Relaxed surfaces of Nb5Ge3Ni (P63/mcm)

Miller indices refer to the conventional cell with roughly a = 7.9 Å, c = 5.3 Å. A slab's termination, or an adsorbate's site, needn't be the most stable one. Unless it was free, the lattice is the bulk crystal's, which may come from another functional.

A (10-10) slab (12 Ge, 20 Nb and 4 Ni atoms, net moment 0.7 μB), relaxed in r2SCAN:
36
Lattice="5.3615 0 0 0 7.8732 0 0 0 26.852" pbc="T T F"
Ge 4.021 1.599 7.357
Ge 1.34 6.274 7.357
Nb 0 3.937 7.897
Nb 2.681 3.937 7.897
Nb 1.34 1.13 8.065
Nb 4.021 6.743 8.065
Ni 0 0 9.803
Ni 2.681 0 9.803
Nb 4.021 2.134 10.103
Ge 1.34 2.995 10.054
Ge 4.021 4.879 10.054
Nb 1.34 5.739 10.103
Nb 1.34 0.995 11.823
Nb 4.021 6.879 11.823
Nb 0 3.937 12.305
Nb 2.681 3.937 12.305
Ge 4.021 1.537 12.693
Ge 1.34 6.336 12.693
Ge 1.34 2.399 14.159
Ge 4.021 5.474 14.159
Nb 0 0 14.547
Nb 2.681 0 14.547
Nb 4.021 2.942 15.029
Nb 1.34 4.931 15.029
Nb 1.34 1.803 16.749
Nb 4.021 6.071 16.749
Ge 4.021 0.942 16.798
Ge 1.34 6.931 16.798
Ni 0 3.937 17.049
Ni 2.681 3.937 17.049
Nb 4.021 2.807 18.787
Nb 1.34 5.067 18.787
Nb 0 0 18.955
Nb 2.681 0 18.955
Ge 1.34 2.338 19.495
Ge 4.021 5.536 19.495

A (0001) slab (24 Ge, 40 Nb and 8 Ni atoms), relaxed in r2SCAN:
72
Lattice="7.8732 0 0 0 13.6368 0 0 0 25.5029" pbc="T T F"
Nb 3.949 2.279 7.588
Nb 7.857 9.086 7.592
Ni 7.849 0.008 7.742
Ge 1.453 2.638 8.506
Ge 1.544 11.059 8.505
Ge 4.839 13.583 8.547
Ge 5.469 4.242 8.588
Ge 0.969 6.79 8.562
Ge 5.41 9.424 8.606
Nb 2.165 0.07 8.899
Nb 6.72 1.863 8.925
Nb 2.869 4.861 8.922
Nb 6.19 6.858 8.931
Nb 2.782 8.737 8.921
Nb 6.828 11.715 8.912
Ni 3.955 6.83 9.639
Nb 0.005 4.549 9.884
Nb 3.93 11.366 9.891
Nb 3.923 2.286 10.118
Nb 0.014 9.078 10.12
Ni 7.851 13.625 10.069
Nb 5.681 0.012 11.397
Nb 1.038 1.905 11.367
Ge 6.313 2.699 11.449
Nb 4.963 5.108 11.4
Nb 1.962 6.815 11.392
Ge 7.077 6.801 11.443
Nb 4.978 8.528 11.413
Ge 6.305 10.958 11.44
Nb 1.058 11.732 11.374
Ge 2.419 4.19 11.454
Ge 2.446 9.453 11.453
Ge 2.992 13.634 11.451
Ni 7.872 13.628 12.486
Nb 0.013 4.548 12.667
Nb 3.928 11.367 12.664
Nb 3.923 2.271 12.836
Nb 0.009 9.089 12.839
Ni 3.938 6.827 13.017
Ge 1.518 2.629 14.049
Nb 1.975 0.004 14.111
Ge 4.733 0.017 14.06
Nb 6.847 1.71 14.103
Ge 5.497 4.119 14.054
Nb 2.898 4.913 14.136
Ge 0.945 6.821 14.052
Nb 6.129 6.807 14.106
Nb 2.878 8.723 14.128
Ge 5.504 9.498 14.063
Ge 1.49 11.002 14.05
Nb 6.832 11.928 14.09
Nb 0.014 4.532 15.385
Ni 3.958 6.83 15.434
Nb 3.923 11.377 15.383
Nb 3.931 2.269 15.619
Nb 0.006 9.09 15.611
Ni 7.855 13.625 15.863
Nb 1.068 1.958 16.581
Nb 5.09 4.955 16.578
Nb 1.772 6.748 16.604
Nb 4.981 8.741 16.591
Nb 1.155 11.718 16.582
Nb 5.62 13.597 16.571
Ge 2.967 0.029 16.941
Ge 6.34 2.576 16.915
Ge 6.4 11.031 16.897
Ge 2.483 4.18 16.997
Ge 6.971 6.872 16.956
Ge 2.393 9.396 16.998
Ni 3.961 6.81 17.761
Nb 7.861 4.539 17.915
Nb 3.953 11.369 17.911

A (11-22) slab (30 Ge, 50 Nb and 10 Ni atoms, net moment 3.7 μB), relaxed in r2SCAN with the first 24 atoms held:
90
Lattice="9.5254 0 0 0 13.6368 0 0 0 24.8418" pbc="T T F"
Nb 4.887 4.977 10.715
Nb 4.887 8.66 10.715
Ge 9.518 6.818 10.804
Ge 3.262 0 11.822
Nb 7.892 1.841 11.911
Nb 7.892 11.795 11.911
Ge 2.755 4.192 12.167
Ge 2.755 9.445 12.167
Nb 7.275 6.818 12.332
Ni 0 0 12.421
Nb 4.763 2.273 12.421
Nb 0 4.546 12.421
Ni 4.763 6.818 12.421
Nb 0 9.091 12.421
Nb 4.763 11.364 12.421
Nb 2.251 6.818 12.51
Ge 6.771 4.192 12.675
Ge 6.771 9.445 12.675
Nb 1.633 1.841 12.93
Nb 1.633 11.795 12.93
Ge 6.264 0 13.02
Ge 0.008 6.818 14.037
Nb 4.638 4.977 14.127
Nb 4.638 8.66 14.127
Ge 9.524 0 7.571
Ge 9.201 4.301 7.647
Ge 9.201 9.336 7.647
Ni 7.023 0 7.841
Nb 5.022 1.697 7.846
Nb 5.022 11.94 7.846
Ge 3.735 4.136 8.047
Ni 1.987 6.818 8.007
Ge 3.735 9.501 8.047
Nb 1.545 2.281 8.056
Nb 6.438 4.497 8.068
Nb 4.448 6.818 8.129
Nb 6.438 9.14 8.068
Nb 1.545 11.356 8.056
Nb 8.831 6.818 8.237
Ge 3.104 0 8.349
Nb 8.088 2.061 8.628
Nb 8.088 11.576 8.628
Nb 1.625 4.968 9.576
Ge 6.582 6.818 9.605
Nb 1.625 8.669 9.576
Nb 5.52 0 10.15
Ni 8.149 0 10.114
Nb 3.223 2.241 10.149
Ge 6.004 2.665 10.085
Ge 6.004 10.972 10.085
Nb 3.223 11.396 10.149
Nb 1.065 0 10.152
Nb 7.997 4.578 10.217
Ni 3.279 6.818 10.216
Nb 7.997 9.059 10.217
Ge 0.513 2.655 10.502
Ge 0.513 10.982 10.502
Ge 9.012 2.655 14.34
Ge 9.012 10.982 14.34
Nb 1.528 4.578 14.625
Ni 6.246 6.818 14.626
Nb 1.528 9.059 14.625
Ni 1.376 0 14.728
Nb 4.005 0 14.692
Nb 8.461 0 14.69
Nb 6.302 2.241 14.693
Nb 6.302 11.396 14.693
Ge 3.521 2.665 14.757
Ge 3.521 10.972 14.757
Ge 2.943 6.818 15.236
Nb 7.9 4.968 15.266
Nb 7.9 8.669 15.266
Nb 1.437 2.061 16.214
Nb 1.437 11.576 16.214
Ge 6.421 0 16.493
Nb 0.695 6.818 16.605
Nb 5.078 6.818 16.712
Nb 7.981 2.281 16.786
Ge 5.791 4.136 16.795
Nb 3.087 4.497 16.774
Ni 7.538 6.818 16.835
Nb 3.087 9.14 16.774
Ge 5.791 9.501 16.795
Nb 7.981 11.356 16.786
Ni 2.503 0 17
Nb 4.504 1.697 16.996
Nb 4.504 11.94 16.996
Ge 0.324 4.301 17.195
Ge 0.324 9.336 17.195
Ge 0.002 0 17.271

A (10-11) slab (18 Ge, 30 Nb and 6 Ni atoms, net moment 1.3 μB), relaxed in r2SCAN with the first 21 atoms held:
54
Lattice="7.8732 0 0 3.9366 8.6739 0 0 0 27.3392" pbc="T T F"
Nb 8.936 3.933 11.52
Ni 7.873 1.657 11.605
Nb 10.747 8.055 11.689
Ge 5.453 7.437 12.175
Nb 3.937 5.101 12.307
Ge 3.033 2.486 12.658
Nb 5.747 2.486 12.658
Nb 7.873 8.544 13.009
Ge 9.39 6.207 13.142
Nb 6.81 5.59 13.627
Ni 7.873 3.314 13.712
Nb 1.063 1.038 13.796
Ge 6.357 0.421 14.282
Nb 3.937 6.758 14.414
Nb 2.126 4.143 14.766
Ge 4.84 4.143 14.766
Nb 3.937 1.527 15.117
Ge 6.357 7.864 15.249
Nb 8.936 7.247 15.735
Ni 7.873 4.971 15.819
Nb 6.81 2.695 15.904
Ni 4.064 7.06 7.293
Nb 3.023 4.873 7.874
Ge 5.512 4.068 7.977
Nb 4.051 1.75 8.199
Ge 7.12 7.797 8.401
Ni 0.688 0.388 8.569
Ge 1.48 2.777 8.625
Nb 10 7.89 8.717
Nb 7.926 5.155 8.828
Nb 6.795 2.144 9.458
Nb 4.948 6.475 9.503
Nb 3.889 3.386 10.19
Ge 10.284 5.795 10.215
Nb 2.068 0.815 10.536
Ge 4.803 0.811 10.608
Nb 7.859 6.833 10.922
Ge 6.321 4.541 10.971
Ge 1.546 2.088 16.472
Nb 3.933 8.468 16.514
Ge 3.085 5.802 16.79
Nb 5.83 5.819 16.892
Ge 5.448 0.845 17.226
Nb 3.972 3.238 17.258
Nb 2.926 0.198 17.987
Nb 8.915 4.535 17.968
Nb 7.797 1.439 18.612
Nb 9.707 7.366 18.613
Ge 6.369 3.835 18.747
Ni 7.043 6.375 18.885
Ge 4.7 7.52 19.04
Nb 3.784 4.917 19.222
Ge 2.304 2.589 19.445
Nb 4.777 1.795 19.536
